Relaxed surfaces of FeAuPd2 (I4/mmm)

Miller indices refer to the conventional cell with roughly a = 4.0 Å, c = 7.5 Å. A slab's termination, or an adsorbate's site, needn't be the most stable one. Unless it was free, the lattice is the bulk crystal's, which may come from another functional.

A (112) slab (5 Au, 5 Fe and 10 Pd atoms, net moment 20.1 μB), relaxed in r2SCAN:
20
Lattice="4.7178 0 0 0 5.6341 0 0 0 23.3189" pbc="T T F"
Au 1.698 0 7.006
Pd 4.08 1.408 7.172
Pd 4.08 4.226 7.172
Fe 1.722 2.817 7.315
Fe 0.004 0 9.35
Pd 2.327 1.39 9.391
Au 4.681 2.817 9.428
Pd 2.327 4.244 9.391
Au 3.036 0 11.659
Pd 0.677 1.401 11.659
Fe 3.036 2.817 11.659
Pd 0.677 4.233 11.659
Pd 3.744 1.39 13.928
Au 1.39 2.817 13.891
Pd 3.744 4.244 13.928
Fe 1.349 0 13.969
Fe 4.35 2.817 16.003
Pd 1.991 1.408 16.146
Pd 1.991 4.226 16.146
Au 4.374 0 16.313

A (213) slab (16 Au, 16 Fe and 32 Pd atoms, net moment 64.2 μB), relaxed in r2SCAN:
64
Lattice="8.9083 0 0 -1.7817 9.2659 0 0 0 25.9228" pbc="T T F"
Fe -1.563 9.206 7.495
Pd 0.097 7.25 7.631
Pd 0.991 2.461 7.653
Au 2.846 0.515 7.75
Au 1.829 5.132 7.8
Pd 3.582 3.066 8.282
Pd 2.728 7.675 8.266
Fe 4.378 5.622 8.742
Fe 5.298 0.956 8.788
Pd 5.34 8.224 8.892
Pd 6.177 3.576 8.972
Au 7.044 6.142 9.093
Au 7.904 1.539 9.179
Pd -0.046 4.107 9.652
Pd -0.894 8.703 9.785
Fe 1.763 2.038 10.038
Fe 0.895 6.651 10.035
Pd 2.637 4.63 10.428
Pd 1.751 9.253 10.446
Au 4.441 2.578 10.817
Au 3.573 7.222 10.801
Pd 5.356 5.169 11.11
Pd 6.251 0.516 11.161
Fe 7.138 3.091 11.455
Fe 6.24 7.698 11.501
Pd -0.011 1.056 11.835
Pd -0.907 5.715 11.78
Au 0.839 3.623 12.23
Au -0.024 8.247 12.308
Pd 2.647 1.558 12.593
Pd 1.768 6.181 12.597
Fe 3.556 4.116 12.951
Fe 2.68 8.739 12.971
Pd 5.371 2.031 13.33
Pd 4.468 6.674 13.326
Au 6.26 4.608 13.615
Au 5.397 9.232 13.692
Pd 8.029 2.533 14.087
Pd 7.142 7.14 14.143
Fe -0.004 5.157 14.421
Fe 0.88 0.498 14.468
Pd 1.767 3.073 14.761
Pd 0.88 7.686 14.813
Au 3.576 1.011 15.106
Au 2.663 5.633 15.122
Pd 4.485 3.602 15.476
Pd 3.599 8.225 15.495
Fe 6.255 1.551 15.884
Fe 5.341 6.203 15.888
Pd 7.13 4.152 16.138
Pd 6.282 8.748 16.27
Au 0.114 2.049 16.744
Au -0.808 6.713 16.829
Pd 1.841 0.013 16.951
Pd 0.896 4.631 17.031
Fe 2.72 2.633 17.135
Fe 1.858 7.233 17.181
Pd 4.435 0.523 17.641
Pd 3.508 5.179 17.657
Au 4.407 7.723 18.122
Au 5.171 3.074 18.173
Pd 7.026 1.128 18.27
Pd 6.139 5.604 18.292
Fe 7.799 3.649 18.428

A (100) slab (6 Au, 6 Fe and 12 Pd atoms, net moment 24.3 μB), relaxed in r2SCAN:
24
Lattice="3.9839 0 0 0 7.5689 0 0 0 24.2397" pbc="T T F"
Au 0 3.784 7.035
Pd 1.992 1.781 7.148
Pd 1.992 5.788 7.148
Fe 0 0 7.314
Fe 1.992 3.784 9.041
Pd 0 1.925 9.107
Pd 0 5.644 9.107
Au 1.992 0 9.191
Fe 0 0 11.137
Pd 1.992 1.907 11.129
Au 0 3.784 11.123
Pd 1.992 5.662 11.129
Au 1.992 0 13.117
Pd 0 1.878 13.111
Fe 1.992 3.784 13.103
Pd 0 5.691 13.111
Au 0 3.784 15.049
Pd 1.992 1.859 15.133
Pd 1.992 5.71 15.133
Fe 0 0 15.199
Fe 1.992 3.784 16.926
Pd 0 2.004 17.091
Pd 0 5.565 17.091
Au 1.992 0 17.205

A (111) slab (16 Au, 16 Fe and 32 Pd atoms, net moment 64.6 μB), relaxed in r2SCAN:
64
Lattice="5.6341 0 0 0 16.1523 0 0 0 24.8404" pbc="T T F"
Au 0 3.502 7.133
Fe 2.817 3.452 7.441
Pd 1.414 1.294 7.883
Pd 4.22 1.294 7.883
Pd 1.424 9.251 7.865
Pd 4.21 9.251 7.865
Au 2.817 6.976 8.291
Au 0 15.144 8.343
Fe 0 7.127 8.611
Fe 2.817 15.254 8.656
Pd 1.396 4.817 9.098
Pd 4.238 4.817 9.098
Pd 1.437 12.987 9.117
Pd 4.197 12.987 9.117
Au 0 10.711 9.619
Fe 2.817 10.655 9.747
Fe 0 2.569 9.778
Au 2.817 2.525 9.903
Pd 1.419 8.379 10.418
Pd 4.215 8.379 10.418
Pd 1.386 0.247 10.488
Pd 4.248 0.247 10.488
Fe 2.817 6.1 11.04
Fe 0 14.156 11.03
Au 0 6.103 11.096
Au 2.817 14.16 11.193
Pd 1.402 11.871 11.698
Pd 4.232 11.871 11.698
Pd 1.399 3.863 11.798
Pd 4.235 3.863 11.798
Fe 0 9.664 12.331
Au 0 1.599 12.429
Au 2.817 9.641 12.411
Fe 2.817 1.576 12.509
Pd 1.418 7.377 13.042
Pd 4.216 7.377 13.042
Pd 1.415 15.521 13.143
Pd 4.219 15.521 13.143
Au 0 13.232 13.648
Au 2.817 5.136 13.745
Fe 0 5.14 13.801
Fe 2.817 13.236 13.811
Pd 1.398 2.86 14.423
Pd 4.236 2.86 14.423
Pd 1.431 10.993 14.353
Pd 4.203 10.993 14.353
Au 0 8.714 14.938
Fe 0 0.585 15.093
Fe 2.817 8.67 15.062
Au 2.817 0.528 15.221
Pd 1.421 6.422 15.742
Pd 4.214 6.422 15.742
Pd 1.38 14.405 15.723
Pd 4.254 14.405 15.723
Fe 2.817 4.112 16.23
Fe 0 12.138 16.185
Au 0 4.263 16.55
Au 2.817 12.248 16.497
Pd 1.393 1.988 16.975
Pd 4.241 1.988 16.975
Pd 1.403 9.945 16.958
Pd 4.231 9.945 16.958
Fe 0 7.788 17.4
Au 2.817 7.738 17.708
